Relaxed crystal structures

ZrCl2 (R-3), relaxed in r2SCAN+D4:
{"group": "R-3", "cell": {"a": 13, "c": 8.838}, "sites": [["Zr", "18f", 0.1557, 0.0426, 0.1471], ["Cl", "18f", 0.3108, 0.2293, 0.0028], ["Cl", "18f", 0.1289, 0.1778, 0.3269]]}

ZrCl2 (C2/m), relaxed in r2SCAN+D4:
{"group": "C2/m", "cell": {"a": 13.542, "b": 3.324, "c": 6.199, "beta": 101.65}, "sites": [["Zr", "4i", 0.2532, 0, 0.2019], ["Cl", "4i", 0.8938, 0, 0.1435], ["Cl", "4i", 0.3606, 0, 0.6226]]}

ZrCl2 (C2/m), relaxed in r2SCAN+D4:
{"group": "C2/m", "cell": {"a": 17.877, "b": 3.372, "c": 8.966, "beta": 131.69}, "sites": [["Zr", "2a", 0, 0, 0], ["Zr", "4i", 0.6405, 0, -0.0131], ["Cl", "4i", 0.6454, 0, 0.275], ["Cl", "4i", 0.294, 0, 0.2125], ["Cl", "4i", 0.9886, 0, 0.2875]]}

ZrCl2 (P-1), relaxed in r2SCAN+D4:
{"group": "P-1", "cell": {"a": 9.099, "b": 6.786, "c": 8.954, "alpha": 89.85, "beta": 130.92, "gamma": 79.27}, "sites": [["Zr", "2i", 0.2163, 0.5881, 0.0128], ["Zr", "2i", 0.2184, 0.053, 0.0141], ["Zr", "2i", 0.4994, 0.2506, 0.9966], ["Cl", "2i", 0.0803, 0.607, 0.2057], ["Cl", "2i", 0.0966, 0.0974, 0.2227], ["Cl", "2i", 0.2086, 0.5749, 0.7256], ["Cl", "2i", 0.21, 0.0721, 0.7264], ["Cl", "2i", 0.4663, 0.2584, 0.2771], ["Cl", "2i", 0.488, 0.751, 0.2956]]}

ZrCl2 (Pmmn), relaxed in r2SCAN+D4:
{"group": "Pmmn", "origin": 2, "cell": {"a": 11.94, "b": 3.306, "c": 7.004}, "sites": [["Zr", "4f", 0.0986, 0.25, 0.0632], ["Cl", "4f", -0.0122, 0.75, 0.2786], ["Cl", "2a", 0.25, 0.25, 0.3284], ["Cl", "2b", 0.25, 0.75, 0.8926]]}

ZrCl2 (C2/m), relaxed in r2SCAN+D4:
{"group": "C2/m", "cell": {"a": 36.836, "b": 3.312, "c": 6.839, "beta": 104.01}, "sites": [["Zr", "4i", 0.0392, 0, 0.9875], ["Zr", "4i", 0.6144, 0, 0.965], ["Zr", "4i", 0.1952, 0, 0.9478], ["Cl", "4i", 0.5132, 0, 0.2399], ["Cl", "4i", 0.1026, 0, 0.241], ["Cl", "4i", 0.0732, 0, 0.7029], ["Cl", "4i", 0.6809, 0, 0.2112], ["Cl", "4i", 0.6527, 0, 0.6922], ["Cl", "4i", 0.2611, 0, 0.2183]]}

ZrCl2 (C2/m), relaxed in r2SCAN+D4:
{"group": "C2/m", "cell": {"a": 26.959, "b": 3.434, "c": 9.228, "beta": 89.05}, "sites": [["Zr", "4i", 0.9756, 0, 0.1712], ["Zr", "4i", 0.5717, 0, 0.0857], ["Zr", "4i", 0.7349, 0, 0.3619], ["Cl", "4i", 0.4467, 0, 0.3634], ["Cl", "4i", 0.06, 0, 0.2969], ["Cl", "4i", 0.1147, 0, 0.9107], ["Cl", "4i", 0.6637, 0, 0.1844], ["Cl", "4i", 0.1799, 0, 0.5073], ["Cl", "4i", 0.2742, 0, 0.1917]]}

ZrCl2 (P2/m), relaxed in r2SCAN+D4:
{"group": "P2/m", "cell": {"a": 14.017, "b": 3.441, "c": 9.305, "beta": 57.54}, "sites": [["Zr", "2m", 0.9446, 0, 0.2179], ["Zr", "2n", 0.1591, 0.5, 0.9532], ["Zr", "1e", 0.5, 0.5, 0], ["Cl", "2n", 0.8839, 0.5, 0.4576], ["Cl", "2m", 0.1393, 0, 0.1788], ["Cl", "2m", 0.2609, 0, 0.7023], ["Cl", "2n", 0.3788, 0.5, 0.8808], ["Cl", "2m", 0.374, 0, 0.2224]]}

ZrCl2 (C2/m), relaxed in r2SCAN+D4:
{"group": "C2/m", "cell": {"a": 15.738, "b": 3.478, "c": 15.114, "beta": 118.01}, "sites": [["Zr", "4i", 0.0855, 0, 0.1276], ["Zr", "4i", 0.6039, 0, 0.9624], ["Zr", "2c", 0, 0, 0.5], ["Cl", "4i", 0.6779, 0, 0.2634], ["Cl", "4i", 0.2311, 0, 0.0863], ["Cl", "4i", 0.0463, 0, 0.8173], ["Cl", "4i", 0.4078, 0, 0.3664], ["Cl", "4i", 0.876, 0, 0.548]]}

ZrCl2 (P-3m1), relaxed in r2SCAN+D4:
{"group": "P-3m1", "cell": {"a": 3.319, "c": 6.801}, "sites": [["Zr", "1a", 0, 0, 0], ["Cl", "2d", "1/3", "2/3", 0.2638]]}

ZrCl2 (P3m1), relaxed in r2SCAN+D4:
{"group": "P3m1", "cell": {"a": 3.335, "c": 33.755}, "sites": [["Zr", "1b", "1/3", "2/3", 0], ["Cl", "1a", 0, 0, 0.0514], ["Cl", "1a", 0, 0, 0.9486], ["Zr", "1a", 0, 0, 0.1985], ["Zr", "1a", 0, 0, 0.3996], ["Zr", "1a", 0, 0, 0.6007], ["Zr", "1a", 0, 0, 0.8018], ["Cl", "1b", "1/3", "2/3", 0.1455], ["Cl", "1b", "1/3", "2/3", 0.3466], ["Cl", "1b", "1/3", "2/3", 0.5477], ["Cl", "1b", "1/3", "2/3", 0.7488], ["Cl", "1c", "2/3", "1/3", 0.2515], ["Cl", "1c", "2/3", "1/3", 0.4525], ["Cl", "1c", "2/3", "1/3", 0.6536], ["Cl", "1c", "2/3", "1/3", 0.8548]]}

ZrCl2 (P3m1), relaxed in r2SCAN+rVV10:
{"group": "P3m1", "cell": {"a": 3.327, "c": 33.229}, "sites": [["Zr", "1b", "1/3", "2/3", 0], ["Cl", "1a", 0, 0, 0.0523], ["Cl", "1a", 0, 0, 0.9477], ["Zr", "1a", 0, 0, 0.1987], ["Zr", "1a", 0, 0, 0.3996], ["Zr", "1a", 0, 0, 0.6007], ["Zr", "1a", 0, 0, 0.8017], ["Cl", "1b", "1/3", "2/3", 0.1447], ["Cl", "1b", "1/3", "2/3", 0.3458], ["Cl", "1b", "1/3", "2/3", 0.5469], ["Cl", "1b", "1/3", "2/3", 0.7479], ["Cl", "1c", "2/3", "1/3", 0.2525], ["Cl", "1c", "2/3", "1/3", 0.4535], ["Cl", "1c", "2/3", "1/3", 0.6546], ["Cl", "1c", "2/3", "1/3", 0.8557]]}
